Relaxed structures from a DFT study of cleavage through a sheet of interstitial O in the (111) plane of Cu (Fm-3m); 4.52 O per nm² or 1 per 4 primitive cells of the plane, neutral cell, cut between atomic planes 2.06 Å apart

They can include metastable forms, forms that only their symmetry keeps from distorting, and reference structures, such as a clean host or a free molecule. Many lattices were held, and may come from another functional. Learned potentials proposed many of the starting structures, and made any amorphous part.

A slab (28 Cu and 1 O atoms), relaxed in r2SCAN with the first 4 atoms held:
29
Lattice="5.0534 0 0 2.5267 4.3764 0 0 0 24.9" pbc="T T F"
Cu 1.264 0.729 12.439
Cu 3.791 0.729 12.439
Cu 2.528 2.917 12.439
Cu 5.054 2.917 12.439
Cu 1.264 0.73 6.292
Cu 3.791 0.729 6.294
Cu 2.527 2.917 6.292
Cu 5.055 2.917 6.292
Cu 2.528 1.458 8.335
Cu 5.054 1.458 8.335
Cu 3.791 3.647 8.336
Cu 6.318 3.647 8.335
Cu 0.001 0 10.384
Cu 2.528 0 10.384
Cu 1.264 2.188 10.384
Cu 3.791 2.187 10.384
Cu 2.527 1.459 14.497
Cu 5.055 1.459 14.497
Cu 3.791 3.647 14.485
Cu 6.318 3.646 14.497
Cu 1.264 2.188 16.527
Cu 3.791 2.203 16.551
Cu 2.541 4.368 16.551
Cu 5.041 4.368 16.551
Cu 3.791 0.729 18.511
Cu 1.264 0.679 18.659
Cu 2.571 2.942 18.659
Cu 5.011 2.942 18.659
O 1.264 2.188 19.755

A slab (28 Cu and 1 O atoms), relaxed in r2SCAN with the first 4 atoms held:
29
Lattice="5.0534 0 0 2.5267 4.3764 0 0 0 24.9" pbc="T T F"
Cu 1.264 0.729 12.439
Cu 3.79 0.729 12.439
Cu 2.527 2.917 12.439
Cu 5.054 2.917 12.439
Cu 1.262 0.731 6.293
Cu 3.791 0.731 6.293
Cu 2.527 2.921 6.293
Cu 5.054 2.92 6.299
Cu 2.527 1.46 8.336
Cu 5.054 1.458 8.336
Cu 3.788 3.649 8.336
Cu 6.319 3.649 8.336
Cu 0 0.001 10.388
Cu 2.527 0 10.384
Cu 3.791 2.19 10.383
Cu 6.316 2.19 10.383
Cu 5.054 1.45 14.495
Cu 2.527 1.457 14.489
Cu 3.783 3.65 14.495
Cu 6.324 3.65 14.495
Cu 2.527 0.004 16.523
Cu 1.27 2.182 16.523
Cu 3.784 2.182 16.523
Cu 2.527 4.375 16.612
Cu 5.054 2.913 18.478
Cu 1.217 0.699 18.655
Cu 3.837 0.699 18.655
Cu 2.527 2.968 18.653
O 2.527 1.455 19.732

A periodic cell of the crystal with a sheet of the guest (28 Cu and 1 O atoms), relaxed in r2SCAN with its height free:
29
Lattice="5.0534 0 0 2.5267 4.3764 0 -2.5267 -1.4588 14.8166" pbc="T T T"
O 6.301 3.663 0.004
Cu 1.232 0.736 1.11
Cu 4.964 2.891 1.238
Cu 3.757 0.806 1.26
Cu 2.555 2.888 1.26
Cu 2.489 1.462 3.29
Cu 5.04 1.464 3.281
Cu 3.766 3.67 3.281
Cu 6.29 3.657 3.316
Cu 3.765 2.199 5.345
Cu -0.024 0.011 5.353
Cu 2.499 0.011 5.356
Cu 1.237 2.196 5.356
Cu 1.237 0.739 7.411
Cu 3.765 0.739 7.411
Cu 2.501 2.929 7.411
Cu 5.028 2.928 7.413
Cu -1.289 -0.719 9.479
Cu 1.237 -0.717 9.469
Cu -0.024 1.468 9.469
Cu 2.499 1.468 9.465
Cu -0.014 0.017 11.543
Cu 2.49 0.018 11.536
Cu 1.239 2.185 11.536
Cu 3.763 2.198 11.508
Cu 3.758 0.669 13.576
Cu 2.437 2.958 13.576
Cu 5.083 2.959 13.556
Cu 1.234 0.737 13.71
